Relaxed structures: P21/c SrNb2O6(101) on P42/mnm GeO2(100)

1 cell of SrNb2O6(101) on 6 of GeO2(100), with [010] along [001]; the film is strained by +2.9% and −1.9% in the plane and −0.3% along its normal. The learned potential PET-MAD placed the film on the substrate, for up to three pairs of terminations. DFT then relaxed up to 6 Å on each side of the interface, with the rest of the substrate held and the rest of the film rigid, and the same atoms of each slab alone.

The interface (48 Ge, 24 Nb, 168 O and 12 Sr atoms), relaxed in r2SCAN+rVV10:
252
Lattice="5.7505 0 0 0 13.1987 0 0 0 50.4" pbc="T T F"
O 2.874 1.603 6.784
O 5.75 1.603 6.784
O 2.874 6.002 6.784
O 5.75 6.002 6.784
O 2.874 10.402 6.784
O 5.75 10.402 6.784
Ge 1.437 2.125 7.757
Ge 4.312 2.125 7.757
Ge 1.437 6.524 7.757
Ge 4.312 6.524 7.757
Ge 1.437 10.924 7.757
Ge 4.312 10.924 7.757
O 0 3.203 8.527
O 2.875 3.203 8.527
O 0 7.603 8.527
O 2.875 7.603 8.527
O 0 12.002 8.527
O 2.875 12.002 8.527
O 1.438 0.923 9.141
O 4.313 0.923 9.141
O 1.438 5.323 9.141
O 4.313 5.323 9.141
O 1.438 9.722 9.141
O 4.313 9.722 9.141
Ge 0 0.002 9.955
Ge 2.875 0.002 9.955
Ge 0 4.402 9.955
Ge 2.875 4.402 9.955
Ge 0 8.802 9.955
Ge 2.875 8.802 9.955
O 1.438 3.545 10.8
O 4.313 3.545 10.8
O 1.438 7.944 10.8
O 4.313 7.944 10.8
O 1.438 12.344 10.8
O 4.313 12.344 10.8
O 0 1.345 11.307
O 2.875 1.345 11.307
O 0 5.744 11.307
O 2.875 5.744 11.307
O 0 10.144 11.307
O 2.875 10.144 11.307
Ge 1.438 2.2 12.158
Ge 4.313 2.2 12.158
Ge 1.438 6.599 12.158
Ge 4.313 6.599 12.158
Ge 1.438 10.999 12.158
Ge 4.313 10.999 12.158
O 0 3.055 13.014
O 2.875 3.055 13.014
O 0 7.455 13.014
O 2.875 7.455 13.014
O 0 11.855 13.014
O 2.875 11.855 13.014
O 1.438 0.856 13.502
O 4.313 0.856 13.502
O 1.438 5.255 13.502
O 4.313 5.255 13.502
O 1.438 9.655 13.502
O 4.313 9.655 13.502
Ge 0 0 14.358
Ge 2.875 0 14.358
Ge 0 4.4 14.358
Ge 2.875 4.4 14.358
Ge 0 8.799 14.358
Ge 2.875 8.799 14.358
O 1.438 3.544 15.214
O 4.313 3.544 15.214
O 1.438 7.943 15.214
O 4.313 7.943 15.214
O 1.438 12.343 15.214
O 4.313 12.343 15.214
O 0 1.344 15.702
O 2.875 1.344 15.702
O 0 5.744 15.702
O 2.875 5.744 15.702
O 0 10.143 15.702
O 2.875 10.143 15.702
Ge 1.438 2.2 16.558
Ge 4.313 2.2 16.558
Ge 1.438 6.599 16.558
Ge 4.313 6.599 16.558
Ge 1.438 10.999 16.558
Ge 4.313 10.999 16.558
O 0 3.055 17.413
O 2.875 3.055 17.413
O 0 7.455 17.413
O 2.875 7.455 17.413
O 0 11.855 17.413
O 2.875 11.855 17.413
O 1.438 0.856 17.902
O 4.313 0.856 17.902
O 1.438 5.255 17.902
O 4.313 5.255 17.902
O 1.438 9.655 17.902
O 4.313 9.655 17.902
Ge 0 0 18.757
Ge 2.875 0 18.757
Ge 0 4.4 18.757
Ge 2.875 4.4 18.757
Ge 0 8.799 18.757
Ge 2.875 8.799 18.757
O 1.438 3.527 19.594
O 4.312 3.53 19.596
O 1.435 7.945 19.585
O 4.326 7.941 19.579
O 1.429 12.326 19.598
O 4.313 12.331 19.613
O 2.866 1.316 20.141
O 5.739 1.317 20.135
O 0.013 5.738 20.081
O 2.885 5.735 20.09
O 2.888 10.112 20.173
O 5.746 10.127 20.166
Ge 1.43 6.605 20.941
Ge 4.355 6.601 20.925
Ge 1.446 2.211 20.965
Ge 4.285 2.222 20.956
Ge 1.416 11.007 20.977
Ge 4.331 11.011 21.011
O 2.911 7.509 21.641
O 5.746 3.079 21.731
O 2.848 11.921 21.738
O 2.87 3.116 21.811
O 0.017 7.554 21.761
O 0.007 11.934 21.848
O 1.441 5.37 22.319
O 4.343 5.375 22.324
O 1.41 0.97 22.425
O 4.261 0.993 22.41
O 1.476 9.815 22.451
O 4.319 9.784 22.5
Ge 0.015 4.325 23.023
Ge 2.906 8.653 22.984
Ge 2.847 13.138 23.049
Ge 5.652 0.071 23.303
Ge 2.908 4.454 23.29
Ge 0.108 8.779 23.353
O 1.588 7.879 23.9
O 1.376 3.724 24.039
O 4.314 7.935 23.975
O 4.188 12.346 23.971
O 4.428 3.734 24.06
O 1.484 12.575 24.19
O 2.893 5.701 24.681
O 5.533 1.101 24.893
O 0.233 9.622 25.085
O 2.755 2.01 25.506
Nb 3.802 6.887 25.771
Sr 3.988 10.863 25.981
Nb 1.374 0.336 26.081
O 5.695 7.052 26.169
O 2.864 8.457 26.207
Sr 1.159 4.354 26.405
Nb 4.267 1.665 26.459
O 3.12 13.025 26.528
Nb 0.906 8.723 26.712
O 0.264 12.231 26.846
O 0.668 1.708 27.087
O 4.553 3.412 27.128
O 3.369 5.9 27.265
O 1.986 10.323 27.619
O 5.32 9.604 27.733
O 4.057 1.101 28.411
O 2.255 3.61 28.425
O 1.478 7.735 28.378
O 0.011 5.384 28.732
Nb 0.683 11.237 28.698
Nb 3.754 4.543 28.767
O 4.505 11.644 29.248
O 1.662 12.789 29.192
Sr 0.617 2.17 29.4
Sr 3.464 9.111 29.486
Nb 0.986 6.539 29.802
O 2.898 5.842 29.89
Nb 3.561 13.183 29.864
O 4.474 3.479 30.182
O 1.025 10.22 30.209
O 5.354 7.698 30.483
O 2.487 1.595 30.826
O 4.946 0.782 30.916
O 2.072 7.881 31.261
O 0.682 5.384 31.491
O 2.891 12.152 31.606
Nb 3.884 2.442 31.833
Nb 0.647 8.985 31.903
O 4.517 9.86 31.874
Sr 3.913 6.373 32.211
O 2.936 3.986 32.382
O 0.062 2.82 32.494
Sr 1.044 0.431 32.661
Nb 1.004 4.366 33.047
O 1.638 10.149 32.999
Nb 3.526 11.018 32.979
O 0.013 7.852 33.27
O 3.553 1.424 33.385
O 4.95 12.124 33.616
O 5.357 5.214 34.047
O 2.068 6.025 33.961
O 2.482 12.304 34.396
O 3.876 9.806 34.62
O 1.659 3.384 34.739
Nb 3.903 0.218 35.029
O 0.037 1.089 35.006
Nb 0.672 6.868 34.973
Sr 0.636 10.805 35.344
O 1.614 8.418 35.517
O 4.492 7.246 35.626
Sr 3.507 4.859 35.798
O 2.91 1.375 36.133
Nb 1.025 2.244 36.113
Nb 3.546 8.794 36.175
O 4.538 12.282 36.401
O 1.003 5.853 36.519
O 5.354 3.355 36.748
O 2.487 10.451 37.092
O 4.946 9.637 37.182
O 2.072 3.538 37.526
O 0.682 1.041 37.756
O 2.891 7.809 37.871
O 4.51 5.52 38.126
Nb 3.885 11.245 38.128
Nb 0.64 4.599 38.206
Sr 3.967 2.024 38.451
O 2.974 12.851 38.629
O 0.088 11.685 38.776
Sr 1.017 9.174 38.866
Nb 1.095 0.018 39.247
Nb 3.494 6.65 39.226
O 1.639 5.787 39.314
O 0.046 3.482 39.545
O 3.446 10.281 39.652
O 4.873 7.768 39.9
O 2.159 1.71 40.143
O 5.49 0.809 40.404
O 2.424 7.867 40.731
O 4.04 5.371 40.838
O 1.81 12.294 40.996
O 5.675 9.95 41.089
Nb 0.814 2.334 41.366
Nb 3.825 8.988 41.413
Sr 0.494 6.445 41.61
O 1.57 4.118 41.901
Sr 3.733 0.299 42.091
O 4.64 2.651 42.093
Nb 1.01 11.044 42.094
Nb 3.499 4.194 42.164
O 4.631 7.994 42.627
O 2.654 10.104 42.556
O 1.572 1.49 42.73
O 5.651 11.959 43.143
O 3.889 5.069 43.6

The strained slab of P21/c SrNb2O6(101) alone (24 Nb, 72 O and 12 Sr atoms), relaxed in r2SCAN+rVV10:
108
Lattice="5.7505 0 0 0 13.1987 0 0 0 33.6" pbc="T T F"
O 3.613 6.184 7.186
O 1.82 12.443 7.674
O 0.135 9.696 8.099
O 2.825 3.218 8.19
O 4.785 1.081 8.269
Nb 3.982 7.025 8.641
Nb 0.701 0.161 8.709
O 2.829 8.567 8.724
Sr 3.746 10.915 8.73
O 0.158 7.083 8.943
Sr 1.209 4.759 9.216
Nb 3.628 2.21 9.394
Nb 0.923 8.862 9.458
O 1.77 1.271 9.714
O 5.672 12.123 9.836
O 3.431 5.829 9.953
O 5.027 3.337 10.092
O 1.992 10.395 10.421
O 5.321 9.517 10.683
O 2.572 3.443 10.917
O 3.997 0.924 11.158
O 1.664 7.724 11.266
O 0.063 5.434 11.509
Nb 3.96 4.561 11.576
Nb 0.626 11.18 11.577
Sr 0.681 2.024 11.946
O 1.626 12.726 12.04
O 4.5 11.562 12.2
Sr 3.491 9.181 12.355
Nb 1.068 6.611 12.616
O 2.949 5.702 12.671
Nb 3.569 13.159 12.687
O 4.567 3.423 12.946
O 1.072 10.175 13.073
O 5.38 7.678 13.29
O 2.513 1.576 13.633
O 4.972 0.762 13.723
O 2.099 7.861 14.068
O 0.708 5.364 14.298
O 2.918 12.133 14.413
Nb 3.91 2.423 14.64
Nb 0.674 8.965 14.71
O 4.543 9.84 14.681
Sr 3.94 6.354 15.018
O 2.963 3.967 15.189
O 0.088 2.8 15.301
Sr 1.07 0.411 15.468
O 1.665 10.129 15.806
Nb 3.552 10.998 15.786
Nb 1.03 4.346 15.854
O 0.04 7.832 16.077
O 3.579 1.404 16.192
O 4.977 12.104 16.423
O 2.095 6.005 16.768
O 5.383 5.194 16.854
O 2.509 12.284 17.203
O 3.903 9.787 17.427
O 1.686 3.364 17.546
Nb 3.929 0.198 17.836
O 0.064 1.069 17.814
Nb 0.699 6.848 17.78
Sr 0.663 10.785 18.151
O 1.641 8.398 18.324
O 4.518 7.226 18.433
Sr 3.534 4.839 18.605
O 2.937 1.355 18.94
Nb 1.052 2.224 18.92
Nb 3.573 8.775 18.982
O 4.564 12.263 19.208
O 1.03 5.833 19.326
O 5.38 3.335 19.555
O 2.513 10.431 19.899
O 4.972 9.617 19.989
O 2.099 3.518 20.333
O 0.708 1.021 20.563
O 2.918 7.789 20.678
O 4.536 5.501 20.933
Nb 3.912 11.226 20.935
Nb 0.667 4.58 21.013
Sr 3.994 2.005 21.258
O 3 12.831 21.436
O 0.115 11.665 21.583
Sr 1.044 9.154 21.673
Nb 3.521 6.63 22.033
O 1.665 5.768 22.121
Nb 1.121 13.197 22.054
O 0.073 3.462 22.352
O 3.473 10.261 22.459
O 4.9 7.748 22.707
O 2.185 1.69 22.95
O 5.516 0.789 23.211
O 2.451 7.848 23.538
O 4.066 5.351 23.645
O 1.837 12.275 23.803
O 5.702 9.93 23.896
Nb 0.841 2.314 24.173
Nb 3.851 8.968 24.22
Sr 0.52 6.425 24.417
O 1.596 4.098 24.708
Sr 3.759 0.279 24.898
O 4.667 2.631 24.9
Nb 1.037 11.024 24.901
Nb 3.526 4.175 24.971
O 4.658 7.974 25.434
O 2.68 10.085 25.363
O 1.599 1.47 25.537
O 5.677 11.94 25.95
O 3.916 5.049 26.407
